Relaxed crystal structures

SrNi2(PO4)2·2H2O (C2/m), relaxed in r2SCAN+U+rVV10:
{"group": "C2/m", "cell": {"a": 8.885, "b": 5.977, "c": 7.378, "beta": 114.17}, "sites": [["Sr", "2a", 0, 0, 0], ["Ni", "4f", 0.25, 0.25, 0.5], ["H", "4i", 0.0736, 0, 0.6347], ["H", "4i", 0.2538, 0, 0.7904], ["P", "4i", 0.4129, 0, 0.222], ["O", "4i", 0.1839, 0, 0.6382], ["O", "4i", 0.2969, 0, 0.0021], ["O", "4i", 0.2976, 0, 0.3362], ["O", "8j", 0.0208, 0.2868, 0.2741]]}

KNiPO4·H2O (Pmn21), relaxed in r2SCAN+U+rVV10:
{"group": "Pmn2_1", "cell": {"a": 5.517, "b": 8.127, "c": 4.699}, "sites": [["K", "2a", 0, 0.5475, 0.87], ["Ni", "2a", 0, 0.9835, 0.0079], ["P", "2a", 0, 0.2126, 0.4322], ["O", "2a", 0, 0.1838, 0.7534], ["O", "2a", 0, 0.3952, 0.3673], ["O", "4b", 0.2232, 0.1254, 0.2877], ["O", "2a", 0, 0.7897, 0.3034], ["H", "4b", 0.1412, 0.8062, 0.4262]]}

NaNiPO4·H2O (Pmn21), relaxed in r2SCAN+U+rVV10:
{"group": "Pmn2_1", "cell": {"a": 5.428, "b": 7.699, "c": 4.634}, "sites": [["Na", "2a", 0, 0.5319, 0.87], ["Ni", "2a", 0, 0.9856, -0.0206], ["P", "2a", 0, 0.2295, 0.4051], ["O", "2a", 0, 0.2, 0.7314], ["O", "2a", 0, 0.4238, 0.3463], ["O", "4b", 0.2261, 0.1381, 0.2586], ["O", "2a", 0, 0.7816, 0.2603], ["H", "4b", 0.1433, 0.788, 0.3872]]}

NiHPO4·H2O (Cc), relaxed in r2SCAN+U+rVV10:
{"group": "Cc", "cell": {"a": 5.565, "b": 15.293, "c": 4.682, "beta": 90.85}, "sites": [["Ni", "4a", 0, 0.2373, 0], ["H", "4a", 0.0065, 0.4944, 0.472], ["H", "4a", 0.1535, 0.1321, 0.6213], ["H", "4a", 0.3781, 0.361, 0.0677], ["P", "4a", 0.0018, 0.3557, 0.5715], ["O", "4a", 0.0001, 0.1338, 0.7182], ["O", "4a", 0.0024, 0.4571, 0.6446], ["O", "4a", 0.2223, 0.3142, 0.724], ["O", "4a", 0.2837, 0.1856, 0.2204], ["O", "4a", 0.498, 0.1535, 0.7513]]}

KNiPO4·3H2O (P3), relaxed in r2SCAN+U+rVV10:
{"group": "P3", "cell": {"a": 5.616, "c": 5.029}, "sites": [["K", "1c", "2/3", "1/3", 0.8], ["Ni", "1b", "1/3", "2/3", -0.0521], ["P", "1a", 0, 0, 0.6405], ["O", "1a", 0, 0, 0.3288], ["O", "3d", 0.1286, 0.3037, 0.7251], ["O", "3d", 0.5444, -0.0111, 0.2072], ["H", "3d", 0.7259, 0.0005, 0.2476], ["H", "3d", 0.4433, -0.0541, 0.3735]]}

NaNiPO4·3H2O (P3), relaxed in r2SCAN+U+rVV10:
{"group": "P3", "cell": {"a": 5.512, "c": 5.012}, "sites": [["Na", "1c", "2/3", "1/3", 0.86], ["Ni", "1b", "1/3", "2/3", 0.9263], ["P", "1a", 0, 0, 0.6348], ["O", "1a", 0, 0, 0.3214], ["O", "3d", 0.0616, 0.295, 0.7186], ["O", "3d", 0.5542, -0.0071, 0.1831], ["H", "3d", 0.7355, 0.0005, 0.234], ["H", "3d", 0.4518, 0.9721, 0.3474]]}

LiNiPO4·3H2O (P3), relaxed in r2SCAN+U+rVV10:
{"group": "P3", "cell": {"a": 5.411, "c": 4.96}, "sites": [["Li", "1c", "2/3", "1/3", 0.92], ["Ni", "1b", "1/3", "2/3", 0.9177], ["P", "1a", 0, 0, 0.6408], ["O", "1a", 0, 0, 0.3233], ["O", "3d", 0.0297, 0.2883, 0.724], ["O", "3d", 0.5599, 0.0009, 0.1741], ["H", "3d", 0.7416, 0.0034, 0.2296], ["H", "3d", 0.4595, 0.9908, 0.3401]]}

NiHPO4·3H2O (P1), relaxed in r2SCAN+U+rVV10:
{"group": "P1", "cell": {"a": 5.077, "b": 5.403, "c": 5.374, "alpha": 88.91, "beta": 88.69, "gamma": 117.32}, "sites": [["Ni", "1a", 0.3333, 0.6667, 0.918], ["P", "1a", 0.9861, 0.0565, 0.637], ["O", "1a", 0.1138, 0.0553, 0.3767], ["O", "1a", 0.0436, 0.3501, 0.7028], ["O", "1a", 0.662, 0.8383, 0.6533], ["O", "1a", 0.1635, 0.9614, 0.8316], ["O", "1a", 0.5979, 0.957, 0.1621], ["O", "1a", 0.0239, 0.5734, 0.2211], ["O", "1a", 0.4784, 0.4015, 0.0596], ["H", "1a", 0.809, 0.0109, 0.1502], ["H", "1a", 0.0565, 0.7608, 0.281], ["H", "1a", 0.3608, 0.2912, 0.212], ["H", "1a", 0.5515, 0.8893, 0.3364], ["H", "1a", 0.0281, 0.4739, 0.3748], ["H", "1a", 0.6885, 0.4603, 0.0964], ["H", "1a", 0.323, 0.1349, 0.9064]]}

NiHPO4·3H2O (P1), relaxed in r2SCAN+U+rVV10:
{"group": "P1", "cell": {"a": 5.469, "b": 5.608, "c": 4.67, "alpha": 91.18, "beta": 92.62, "gamma": 119.33}, "sites": [["Ni", "1a", 0.3333, 0.6667, 0.245], ["P", "1a", 0.0044, 0.0039, 0.0931], ["O", "1a", 0.0293, 0.0257, 0.4377], ["O", "1a", 0.1102, 0.2959, 0.9969], ["O", "1a", 0.6926, 0.809, 0.014], ["O", "1a", 0.1862, 0.8816, 0.9961], ["O", "1a", 0.5381, 0.0089, 0.5199], ["O", "1a", 0.02, 0.5361, 0.5381], ["O", "1a", 0.4996, 0.4876, 0.5263], ["H", "1a", 0.7274, 0.0331, 0.5422], ["H", "1a", 0.4711, 0.9886, 0.7129], ["H", "1a", 0.0624, 0.6956, 0.6659], ["H", "1a", 0.0356, 0.4148, 0.6796], ["H", "1a", 0.6558, 0.4601, 0.473], ["H", "1a", 0.565, 0.5918, 0.7145], ["H", "1a", 0.2138, 0.1846, 0.5074]]}

NiHPO4·4H2O (P1), relaxed in r2SCAN+U+rVV10:
{"group": "P1", "cell": {"a": 5.708, "b": 5.649, "c": 4.821, "alpha": 94.64, "beta": 91.91, "gamma": 118.77}, "sites": [["Ni", "1a", 0.3333, 0.6667, 0.245], ["P", "1a", 0.9971, 0.9852, 0.099], ["O", "1a", 0.0214, 0.0222, 0.4361], ["O", "1a", 0.1119, 0.2716, 0.0071], ["O", "1a", 0.6944, 0.8081, 0.0174], ["O", "1a", 0.1461, 0.8322, 0.0088], ["O", "1a", 0.5389, 0.0098, 0.5179], ["O", "1a", 0.0415, 0.5402, 0.5283], ["O", "1a", 0.4949, 0.4907, 0.4955], ["O", "1a", 0.6417, 0.2982, 0.0206], ["H", "1a", 0.7243, 0.0481, 0.5191], ["H", "1a", 0.5184, 0.0587, 0.7139], ["H", "1a", 0.0806, 0.6873, 0.6794], ["H", "1a", 0.0564, 0.4087, 0.6354], ["H", "1a", 0.6104, 0.4253, 0.4119], ["H", "1a", 0.5891, 0.6128, 0.6662], ["H", "1a", 0.2021, 0.168, 0.5071], ["H", "1a", 0.6652, 0.4777, 0.9975], ["H", "1a", 0.8225, 0.3218, 0.0341]]}

NiHPO4·4H2O (P1), relaxed in PBEsol:
{"group": "P1", "cell": {"a": 6.11, "b": 5.55, "c": 5.094, "alpha": 103.19, "beta": 94.87, "gamma": 114.37}, "sites": [["Ni", "1a", 0.3333, 0.6667, 0.245], ["P", "1a", 1.0394, 1.0016, 0.0623], ["O", "1a", 0.0526, 0.0811, 0.3936], ["O", "1a", 0.1217, 0.2766, -0.0121], ["O", "1a", 0.7703, 0.8063, -0.0656], ["O", "1a", 0.2077, 0.8583, 0.0119], ["O", "1a", 0.5947, 0.0316, 0.4762], ["O", "1a", 0.0975, 0.6097, 0.4951], ["O", "1a", 0.5079, 0.489, 0.4309], ["O", "1a", 0.6818, 0.3217, -0.0129], ["H", "1a", 0.7546, 0.0272, 0.4765], ["H", "1a", 0.5985, 0.1172, 0.6777], ["H", "1a", 0.1592, 0.7182, 0.6997], ["H", "1a", 0.0386, 0.4141, 0.49], ["H", "1a", 0.5893, 0.4053, 0.2993], ["H", "1a", 0.6305, 0.6191, 0.6046], ["H", "1a", 0.2278, 0.2067, 0.4836], ["H", "1a", 0.7202, 0.5108, 0.9637], ["H", "1a", 0.8444, 0.3202, 0.0122]]}
